Relaxed structures from a DFT study of the ligand transfer O* + Hacac → O-H* + acac*, which hands acac to a top Si atom (originally bonded to 4 O) on amorphous SiO2 with 1.4 free OH per nm²

They can include metastable forms and reference structures, such as a clean host or a free molecule. Learned potentials proposed many of the starting structures, and made any amorphous part.

A slab (C5H16O60Si29), relaxed in r2SCAN+rVV10 with the first 34 atoms held:
110
Lattice="12.0481 0 0 -0.1842 12.0409 0 0 0 27.5" pbc="T T F"
H 6.495 8.504 6
H 1.397 2.37 6.221
H 5.891 4.253 6.189
H 11.44 11.547 6.235
O 0.269 11.591 6.618
O 0.771 2.226 6.933
O 8.161 3.645 7.092
H 10.633 4.226 7.212
Si 6.606 3.958 7.436
Si 6.571 8.685 7.449
Si 0.771 0.764 7.654
O 7.192 10.182 7.743
H 2.94 4.14 7.884
Si 9.444 3.98 8.027
O 5.941 2.668 8.148
O 7.549 7.546 8.092
O 5.076 8.57 8.086
O 2.237 0.405 8.21
O 6.488 5.182 8.481
O 9.145 0.083 8.704
O 11.695 0.874 8.784
O 9.067 5.368 8.81
O 3.884 10.753 8.875
O 9.703 2.679 8.951
Si 7.654 6.183 8.968
Si 7.948 10.878 9
Si 3.326 0.06 9.347
Si 10.2 1.178 9.301
Si 4.285 9.267 9.312
O 8.806 9.659 9.647
O 2.968 8.441 9.835
O 6.863 11.426 10.101
O 5.329 9.28 10.562
O 2.308 11.819 10.685
Si 3.002 4.276 9.365
O 3.068 5.871 9.537
Si 5.362 2.491 9.631
O 4.484 1.14 9.658
O 4.367 3.693 10.018
O 1.778 3.609 10.22
O 6.686 2.585 10.545
O 7.374 6.42 10.544
Si 2.867 7.038 10.604
O 10.403 1.05 10.883
Si 9.168 9.508 11.24
O 1.416 6.802 11.294
O 10.659 10.043 11.526
O 9.187 3.192 11.721
O 4.105 7.116 11.664
Si 7.118 11.604 11.693
Si 7.707 2.528 11.776
Si 1.367 3.284 11.769
O 9.026 7.988 11.772
O 11.816 3.095 11.857
Si 5.049 8.421 11.948
O 8.071 0.956 11.992
Si 10.476 2.205 12.021
Si 7.737 7.029 11.996
O 8.07 10.368 12.074
Si 2.035 0.273 12.163
O 2.104 1.91 12.262
O 6.456 7.891 12.527
O 0.331 11.856 12.457
O 1.763 4.601 12.686
O 5.846 11.77 12.692
Si 1.197 6.14 12.759
Si 11.337 10.673 12.866
O 6.942 3.12 13.046
O 4.284 9.353 13.019
O 8.051 5.905 13.112
O 11.726 6.108 13.337
O 2.828 11.628 13.275
O 10.434 1.472 13.438
O 0.253 9.486 13.461
O 1.945 7.237 13.734
O 10.145 11.137 13.856
Si 3.612 10.417 14.029
Si 6.3 0.022 14.314
Si 9.411 0.493 14.391
Si 1.189 8.551 14.382
O 7.711 11.682 14.529
Si 7.337 2.747 14.58
Si 8.213 5.729 14.729
O 6.143 1.581 14.869
O 8.675 1.954 14.897
Si 11.368 6.329 14.928
O 2.45 9.538 14.874
O 4.846 11.131 14.899
O 9.774 6.083 15.108
O 7.599 4.264 15.197
H 6.467 6.979 15.317
O 0.057 7.782 15.352
H 11.642 1.571 15.511
O 7.397 6.882 15.531
H 3.007 1.02 15.654
O 0.564 1.652 15.656
O 10.287 0.441 15.918
O -0.013 5.182 15.872
H 9.339 9.957 15.93
H 0.915 5.289 16.088
C 1.023 0.598 16.269
C 10.733 11.461 16.427
C 2.478 0.656 16.535
C 0.053 11.555 16.66
C 9.946 10.261 16.786
H 2.689 11.732 16.838
H 10.578 9.436 17.105
H 0.555 10.724 17.135
H 2.657 1.381 17.335
H 9.249 10.53 17.585

A slab (C5H16O60Si29), relaxed in r2SCAN+rVV10 with the first 34 atoms held:
110
Lattice="12.0481 0 0 -0.1842 12.0409 0 0 0 27.5" pbc="T T F"
H 6.495 8.504 6
H 1.397 2.37 6.221
H 5.891 4.253 6.189
H 11.44 11.547 6.235
O 0.269 11.591 6.618
O 0.771 2.226 6.933
O 8.161 3.645 7.092
H 10.633 4.226 7.212
Si 6.606 3.958 7.436
Si 6.571 8.685 7.449
Si 0.771 0.764 7.654
O 7.192 10.182 7.743
H 2.94 4.14 7.884
Si 9.444 3.98 8.027
O 5.941 2.668 8.148
O 7.549 7.546 8.092
O 5.076 8.57 8.086
O 2.237 0.405 8.21
O 6.488 5.182 8.481
O 9.145 0.083 8.704
O 11.695 0.874 8.784
O 9.067 5.368 8.81
O 3.884 10.753 8.875
O 9.703 2.679 8.951
Si 7.654 6.183 8.968
Si 7.948 10.878 9
Si 3.326 0.06 9.347
Si 10.2 1.178 9.301
Si 4.285 9.267 9.312
O 8.806 9.659 9.647
O 2.968 8.441 9.835
O 6.863 11.426 10.101
O 5.329 9.28 10.562
O 2.308 11.819 10.685
Si 3.018 4.277 9.363
O 3.087 5.872 9.532
Si 5.368 2.485 9.63
O 4.484 1.139 9.657
O 4.381 3.692 10.022
O 1.792 3.606 10.211
O 6.703 2.554 10.531
O 7.364 6.423 10.541
Si 2.868 7.035 10.601
O 10.397 1.051 10.886
Si 9.164 9.504 11.24
O 1.414 6.784 11.277
O 10.656 10.035 11.528
O 9.186 3.188 11.731
O 4.101 7.118 11.666
Si 7.117 11.601 11.694
Si 7.708 2.52 11.775
O 11.818 3.109 11.827
Si 1.371 3.286 11.756
O 9.018 7.984 11.772
O 8.074 0.95 12.02
Si 10.487 2.212 12.019
Si 7.722 7.034 11.991
Si 5.039 8.427 11.952
O 8.068 10.364 12.077
Si 2.032 0.27 12.162
O 2.093 1.908 12.259
O 0.325 11.852 12.445
O 6.449 7.899 12.527
O 1.765 4.596 12.677
Si 1.194 6.133 12.75
O 5.845 11.764 12.692
Si 11.328 10.678 12.863
O 6.916 3.131 13.021
O 4.272 9.357 13.022
O 8.03 5.903 13.102
O 11.716 6.088 13.316
O 2.815 11.621 13.274
O 10.478 1.503 13.451
O 0.223 9.498 13.493
O 1.927 7.251 13.707
O 10.133 11.169 13.84
Si 3.591 10.413 14.039
Si 6.272 0.018 14.315
Si 9.438 0.535 14.389
Si 1.171 8.542 14.386
Si 7.304 2.751 14.553
O 7.692 11.675 14.567
Si 8.194 5.717 14.711
O 6.129 1.582 14.848
O 8.658 1.975 14.84
Si 11.365 6.312 14.906
O 2.431 9.53 14.876
O 4.83 11.128 14.9
O 9.76 6.059 15.089
H 0.439 0.549 15.187
O 7.57 4.26 15.184
O 0.036 7.754 15.34
H 6.453 6.941 15.408
O 7.401 6.869 15.541
H 11.727 4.347 15.869
O 0.072 5.223 15.852
H 8.279 10.715 15.85
O 10.03 0.294 15.99
C 0.339 0.153 16.202
C 10.853 11.591 16.345
H 0.957 11.491 16.411
O 8.323 9.957 16.499
H 0.418 1.011 16.876
C 10.673 10.335 16.893
C 9.468 9.632 17.005
H 8.843 7.628 17.219
H 11.547 9.827 17.274
C 9.414 8.368 17.78
H 10.407 8 18.022
H 8.866 8.557 18.708

A slab (C5H16O60Si29), relaxed in r2SCAN+rVV10 with the first 34 atoms held:
110
Lattice="12.0481 0 0 -0.1842 12.0409 0 0 0 27.5" pbc="T T F"
H 6.495 8.504 6
H 1.397 2.37 6.221
H 5.891 4.253 6.189
H 11.44 11.547 6.235
O 0.269 11.591 6.618
O 0.771 2.226 6.933
O 8.161 3.645 7.092
H 10.633 4.226 7.212
Si 6.606 3.958 7.436
Si 6.571 8.685 7.449
Si 0.771 0.764 7.654
O 7.192 10.182 7.743
H 2.94 4.14 7.884
Si 9.444 3.98 8.027
O 5.941 2.668 8.148
O 7.549 7.546 8.092
O 5.076 8.57 8.086
O 2.237 0.405 8.21
O 6.488 5.182 8.481
O 9.145 0.083 8.704
O 11.695 0.874 8.784
O 9.067 5.368 8.81
O 3.884 10.753 8.875
O 9.703 2.679 8.951
Si 7.654 6.183 8.968
Si 7.948 10.878 9
Si 3.326 0.06 9.347
Si 10.2 1.178 9.301
Si 4.285 9.267 9.312
O 8.806 9.659 9.647
O 2.968 8.441 9.835
O 6.863 11.426 10.101
O 5.329 9.28 10.562
O 2.308 11.819 10.685
Si 3.016 4.275 9.364
O 3.082 5.87 9.535
Si 5.368 2.484 9.63
O 4.483 1.139 9.657
O 4.382 3.692 10.021
O 1.792 3.604 10.213
O 6.704 2.554 10.529
O 7.368 6.421 10.543
Si 2.869 7.036 10.601
O 10.396 1.052 10.885
Si 9.163 9.504 11.24
O 1.414 6.794 11.282
O 10.654 10.037 11.526
O 9.184 3.187 11.734
O 4.101 7.118 11.665
Si 7.115 11.6 11.695
Si 7.706 2.52 11.776
O 11.817 3.107 11.826
Si 1.369 3.282 11.758
O 9.021 7.984 11.771
O 8.071 0.949 12.019
Si 10.485 2.21 12.022
Si 7.728 7.03 11.994
Si 5.042 8.425 11.951
O 8.066 10.363 12.077
Si 2.031 0.268 12.163
O 2.092 1.906 12.262
O 0.327 11.847 12.447
O 6.45 7.893 12.529
O 1.767 4.597 12.677
Si 1.193 6.132 12.747
O 5.842 11.761 12.691
Si 11.327 10.675 12.863
O 6.907 3.132 13.017
O 4.274 9.352 13.023
O 8.042 5.904 13.109
O 11.721 6.088 13.324
O 2.817 11.619 13.273
O 10.478 1.486 13.444
O 0.227 9.487 13.478
O 1.931 7.236 13.721
O 10.135 11.158 13.846
Si 3.595 10.412 14.037
Si 6.274 0.017 14.315
Si 9.435 0.531 14.384
Si 1.172 8.543 14.381
Si 7.302 2.751 14.548
O 7.69 11.668 14.565
Si 8.21 5.71 14.718
O 6.126 1.581 14.847
O 8.653 1.969 14.821
Si 11.37 6.301 14.916
O 2.432 9.527 14.873
O 4.831 11.124 14.902
O 9.775 6.047 15.101
H 0.423 0.575 15.167
O 7.57 4.258 15.182
O 0.046 7.756 15.346
H 6.496 7.003 15.354
O 7.425 6.868 15.548
O 0 5.164 15.863
H 8.321 10.71 15.87
O 10.011 0.289 15.988
H 0.917 5.306 16.106
C 0.322 0.235 16.203
C 10.858 11.631 16.358
O 8.373 9.944 16.504
H 0.963 11.618 16.465
H 0.35 1.139 16.818
C 10.711 10.376 16.921
C 9.523 9.643 17.018
H 8.978 7.613 17.183
H 11.594 9.895 17.315
C 9.488 8.371 17.779
H 10.483 8.041 18.063
H 8.886 8.521 18.68
